Relaxed structures: BaGaAlTe4

Films of BaGaAlTe4 with (100) faces were cut to different thicknesses. Each has the bulk's composition, and bare surfaces. Indices refer to the conventional cell of the ordered crystal (P4/nbm). The in-plane lattice was held at the bulk's, and all atoms relaxed.

BaGaAlTe4 (P4/nbm), relaxed in PBEsol (GPAW):
{"group": "P4/nbm", "origin": 2, "cell": {"a": 8.421, "c": 6.662}, "sites": [["Al", "2d", 0.25, 0.75, 0.5], ["Ba", "2a", 0.25, 0.25, 0], ["Ga", "2c", 0.25, 0.75, 0], ["Te", "8m", 0.0777, 0.5777, 0.2531]]}

BaGaAlTe4 (P4/nbm), relaxed in BEEF-vdW (VASP):
{"group": "P4/nbm", "origin": 2, "cell": {"a": 8.7, "c": 6.825}, "sites": [["Al", "2d", 0.25, 0.75, 0.5], ["Ba", "2a", 0.25, 0.25, 0], ["Ga", "2c", 0.25, 0.75, 0], ["Te", "8m", 0.0824, 0.5824, 0.2533]]}

The (100) surface of BaGaAlTe4 (P4/nbm), 4.2 Å film, relaxed in HSE06 (VASP):
7
Lattice="8.5904 0 0 0 6.7396 0 0 0 15.901" pbc="T T F"
Te 5.789 1.681 6.566
Te 2.801 5.059 6.566
Ba 0 0 7.95
Ga 4.295 0 7.95
Al 4.295 3.37 7.95
Te 2.801 1.681 9.335
Te 5.789 5.059 9.335

The (100) surface of BaGaAlTe4 (P4/nbm), 4.2 Å film, relaxed in PBEsol (GPAW):
7
Lattice="8.4206 0 0 0 6.6617 0 0 0 15.901" pbc="T T F"
Te 5.692 1.66 6.533
Te 2.729 5.002 6.533
Ba 0 0 7.95
Ga 4.21 0 7.95
Al 4.21 3.331 7.95
Te 2.729 1.66 9.368
Te 5.692 5.002 9.368

The (100) surface of BaGaAlTe4 (P4/nbm), 4.2 Å film, relaxed in r2SCAN (VASP):
7
Lattice="8.6145 0 0 0 6.761 0 0 0 15.901" pbc="T T F"
Te 5.804 1.686 6.566
Te 2.811 5.075 6.566
Ba 0 0 7.95
Ga 4.307 0 7.95
Al 4.307 3.38 7.95
Te 2.811 1.686 9.335
Te 5.804 5.075 9.335

The (100) surface of BaGaAlTe4 (P4/nbm), 4.2 Å film, relaxed in BEEF-vdW (VASP):
7
Lattice="8.7005 0 0 0 6.8251 0 0 0 15.901" pbc="T T F"
Te 5.868 1.71 6.538
Te 2.832 5.115 6.538
Ba 0 0 7.95
Ga 4.35 0 7.95
Al 4.35 3.413 7.95
Te 2.832 1.71 9.363
Te 5.868 5.115 9.363

The (100) surface of BaGaAlTe4 (P4/nbm), 8.4 Å film, relaxed in HSE06 (VASP):
14
Lattice="8.5904 0 0 0 6.7396 0 0 0 20.1113" pbc="T T F"
Te 5.782 1.69 6.414
Te 2.808 5.05 6.414
Ga 4.295 0 7.751
Al 4.295 3.37 7.78
Ba 0 0 8.114
Te 2.869 1.694 9.244
Te 5.721 5.045 9.244
Te 7.164 1.694 10.868
Te 1.426 5.045 10.868
Ba 4.295 0 11.998
Al 0 3.37 12.331
Ga 0 0 12.361
Te 1.487 1.69 13.697
Te 7.103 5.05 13.697

The (100) surface of BaGaAlTe4 (P4/nbm), 8.4 Å film, relaxed in PBEsol (GPAW):
14
Lattice="8.4206 0 0 0 6.6617 0 0 0 20.1113" pbc="T T F"
Te 5.666 1.662 6.466
Te 2.754 4.999 6.466
Ga 4.21 0 7.875
Al 4.21 3.331 7.873
Ba 0 0 8.067
Te 2.76 1.689 9.356
Te 5.661 4.973 9.356
Te 6.97 1.689 10.755
Te 1.451 4.973 10.755
Ba 4.21 0 12.045
Ga 0 0 12.236
Al 0 3.331 12.238
Te 1.456 1.662 13.645
Te 6.964 4.999 13.645

The (100) surface of BaGaAlTe4 (P4/nbm), 8.4 Å film, relaxed in r2SCAN (VASP):
14
Lattice="8.6145 0 0 0 6.761 0 0 0 20.1113" pbc="T T F"
Te 5.793 1.69 6.412
Te 2.822 5.071 6.412
Ga 4.307 0 7.762
Al 4.307 3.38 7.778
Ba 0 0 8.101
Te 2.876 1.705 9.246
Te 5.739 5.056 9.246
Te 7.183 1.705 10.866
Te 1.432 5.056 10.866
Ba 4.307 0 12.011
Ga 0 0 12.349
Al 0 3.38 12.334
Te 1.485 1.69 13.7
Te 7.129 5.071 13.7

The (100) surface of BaGaAlTe4 (P4/nbm), 8.4 Å film, relaxed in BEEF-vdW (VASP):
14
Lattice="8.7005 0 0 0 6.8251 0 0 0 20.1113" pbc="T T F"
Te 5.868 1.719 6.346
Te 2.832 5.107 6.346
Ga 4.35 0 7.706
Al 4.35 3.413 7.729
Ba 0 0 8.103
Te 2.903 1.729 9.223
Te 5.797 5.096 9.223
Te 7.254 1.729 10.888
Te 1.447 5.096 10.888
Ba 4.35 0 12.008
Ga 0 0 12.406
Al 0 3.413 12.383
Te 1.518 1.719 13.765
Te 7.182 5.107 13.765

The (100) surface of BaGaAlTe4 (P4/nbm), 12.6 Å film, relaxed in HSE06 (VASP):
21
Lattice="8.5904 0 0 0 6.7396 0 0 0 24.3217" pbc="T T F"
Te 5.762 1.694 6.401
Te 2.828 5.046 6.401
Ga 4.295 0 7.761
Al 4.295 3.37 7.799
Ba 0 0 8.003
Te 2.866 1.681 9.252
Te 5.725 5.059 9.252
Te 7.144 1.701 10.74
Te 1.447 5.038 10.74
Ga 0 0 12.161
Ba 4.295 0 12.161
Al 0 3.37 12.161
Te 1.447 1.701 13.582
Te 7.144 5.038 13.582
Te 5.725 1.681 15.069
Te 2.866 5.059 15.069
Ba 0 0 16.318
Al 4.295 3.37 16.522
Ga 4.295 0 16.561
Te 2.828 1.694 17.92
Te 5.762 5.046 17.92

The (100) surface of BaGaAlTe4 (P4/nbm), 12.6 Å film, relaxed in PBEsol (GPAW):
21
Lattice="8.4206 0 0 0 6.6617 0 0 0 24.3217" pbc="T T F"
Te 5.654 1.665 6.481
Te 2.766 4.996 6.481
Ga 4.21 0 7.901
Al 4.21 3.331 7.907
Ba 0 0 8.029
Te 2.755 1.679 9.38
Te 5.666 4.983 9.38
Te 6.965 1.691 10.714
Te 1.455 4.971 10.714
Ga 0 0 12.161
Ba 4.21 0 12.161
Al 0 3.331 12.161
Te 1.455 1.691 13.608
Te 6.965 4.971 13.608
Te 5.666 1.679 14.942
Te 2.755 4.983 14.942
Ba 0 0 16.292
Ga 4.21 0 16.421
Al 4.21 3.331 16.414
Te 2.766 1.665 17.84
Te 5.654 4.996 17.84

The (100) surface of BaGaAlTe4 (P4/nbm), 12.6 Å film, relaxed in r2SCAN (VASP):
21
Lattice="8.6145 0 0 0 6.761 0 0 0 24.3217" pbc="T T F"
Te 5.774 1.693 6.389
Te 2.841 5.068 6.389
Ga 4.307 0 7.761
Al 4.307 3.38 7.785
Ba 0 0 7.987
Te 2.874 1.692 9.244
Te 5.74 5.069 9.244
Te 7.166 1.708 10.738
Te 1.448 5.053 10.738
Ga 0 0 12.161
Ba 4.307 0 12.161
Al 0 3.38 12.161
Te 1.448 1.708 13.583
Te 7.166 5.053 13.583
Te 5.74 1.692 15.078
Te 2.874 5.069 15.078
Ba 0 0 16.335
Al 4.307 3.38 16.537
Ga 4.307 0 16.561
Te 2.841 1.693 17.932
Te 5.774 5.068 17.932

The (100) surface of BaGaAlTe4 (P4/nbm), 12.6 Å film, relaxed in BEEF-vdW (VASP):
21
Lattice="8.7005 0 0 0 6.8251 0 0 0 24.3217" pbc="T T F"
Te 5.848 1.723 6.301
Te 2.853 5.103 6.301
Ga 4.35 0 7.683
Al 4.35 3.413 7.717
Ba 0 0 7.955
Te 2.903 1.715 9.204
Te 5.797 5.11 9.204
Te 7.227 1.735 10.72
Te 1.473 5.09 10.72
Ga 0 0 12.161
Ba 4.35 0 12.161
Al 0 3.413 12.161
Te 1.473 1.735 13.601
Te 7.227 5.09 13.601
Te 5.797 1.715 15.117
Te 2.903 5.11 15.117
Ba 0 0 16.367
Ga 4.35 0 16.639
Al 4.35 3.413 16.605
Te 2.853 1.723 18.021
Te 5.848 5.103 18.021

The (100) surface of BaGaAlTe4 (P4/nbm), 16.8 Å film, relaxed in HSE06 (VASP):
28
Lattice="8.5904 0 0 0 6.7396 0 0 0 28.532" pbc="T T F"
Te 5.766 1.693 6.352
Te 2.824 5.047 6.352
Ga 4.295 0 7.707
Al 4.295 3.37 7.744
Ba 0 0 7.971
Te 2.865 1.684 9.197
Te 5.726 5.056 9.197
Te 7.158 1.704 10.715
Te 1.433 5.035 10.715
Ga 0 0 12.149
Ba 4.295 0 12.075
Al 0 3.37 12.159
Te 1.443 1.69 13.575
Te 7.147 5.049 13.575
Te 5.739 1.69 14.957
Te 2.852 5.049 14.957
Ga 4.295 0 16.383
Al 4.295 3.37 16.373
Ba 0 0 16.457
Te 2.863 1.704 17.817
Te 5.728 5.035 17.817
Te 7.16 1.684 19.335
Te 1.43 5.056 19.335
Ba 4.295 0 20.561
Ga 0 0 20.825
Al 0 3.37 20.788
Te 1.471 1.693 22.18
Te 7.119 5.047 22.18

The (100) surface of BaGaAlTe4 (P4/nbm), 16.8 Å film, relaxed in PBEsol (GPAW):
28
Lattice="8.4206 0 0 0 6.6617 0 0 0 28.532" pbc="T T F"
Te 5.657 1.664 6.477
Te 2.764 4.997 6.477
Ga 4.21 0 7.895
Al 4.21 3.331 7.899
Ba 0 0 8.033
Te 2.754 1.682 9.371
Te 5.667 4.98 9.371
Te 6.975 1.693 10.723
Te 1.446 4.969 10.723
Ba 4.21 0 12.135
Ga 0 0 12.177
Al 0 3.331 12.184
Te 1.456 1.683 13.624
Te 6.964 4.979 13.624
Te 5.667 1.683 14.908
Te 2.754 4.979 14.908
Al 4.21 3.331 16.348
Ba 0 0 16.397
Ga 4.21 0 16.355
Te 2.765 1.693 17.809
Te 5.656 4.969 17.809
Te 6.964 1.682 19.161
Te 1.456 4.98 19.161
Ba 4.21 0 20.499
Ga 0 0 20.637
Al 0 3.331 20.633
Te 1.447 1.664 22.055
Te 6.974 4.997 22.055

The (100) surface of BaGaAlTe4 (P4/nbm), 16.8 Å film, relaxed in r2SCAN (VASP):
28
Lattice="8.6145 0 0 0 6.761 0 0 0 28.532" pbc="T T F"
Te 5.776 1.693 6.337
Te 2.838 5.068 6.337
Ga 4.307 0 7.705
Al 4.307 3.38 7.727
Ba 0 0 7.948
Te 2.873 1.694 9.186
Te 5.742 5.067 9.186
Te 7.179 1.71 10.705
Te 1.436 5.051 10.705
Ga 0 0 12.139
Ba 4.307 0 12.072
Al 0 3.38 12.148
Te 1.444 1.697 13.567
Te 7.171 5.064 13.567
Te 5.751 1.697 14.965
Te 2.863 5.064 14.965
Ga 4.307 0 16.393
Al 4.307 3.38 16.384
Ba 0 0 16.46
Te 2.872 1.71 17.827
Te 5.743 5.051 17.827
Te 7.18 1.694 19.346
Te 1.434 5.067 19.346
Ba 4.307 0 20.584
Ga 0 0 20.827
Al 0 3.38 20.805
Te 1.469 1.693 22.195
Te 7.145 5.068 22.195

The (100) surface of BaGaAlTe4 (P4/nbm), 16.8 Å film, relaxed in BEEF-vdW (VASP):
28
Lattice="8.7005 0 0 0 6.8251 0 0 0 28.532" pbc="T T F"
Te 5.852 1.724 6.217
Te 2.848 5.102 6.217
Ga 4.35 0 7.591
Al 4.35 3.413 7.63
Ba 0 0 7.89
Te 2.902 1.717 9.116
Te 5.798 5.109 9.116
Te 7.242 1.737 10.663
Te 1.458 5.088 10.663
Ba 4.35 0 12.039
Ga 0 0 12.121
Al 0 3.413 12.129
Te 1.468 1.724 13.568
Te 7.233 5.101 13.568
Te 5.818 1.724 14.964
Te 2.883 5.101 14.964
Ga 4.35 0 16.411
Al 4.35 3.413 16.403
Ba 0 0 16.493
Te 2.892 1.737 17.869
Te 5.808 5.088 17.869
Te 7.253 1.717 19.416
Te 1.448 5.109 19.416
Ba 4.35 0 20.642
Ga 0 0 20.941
Al 0 3.413 20.902
Te 1.502 1.724 22.315
Te 7.198 5.102 22.315
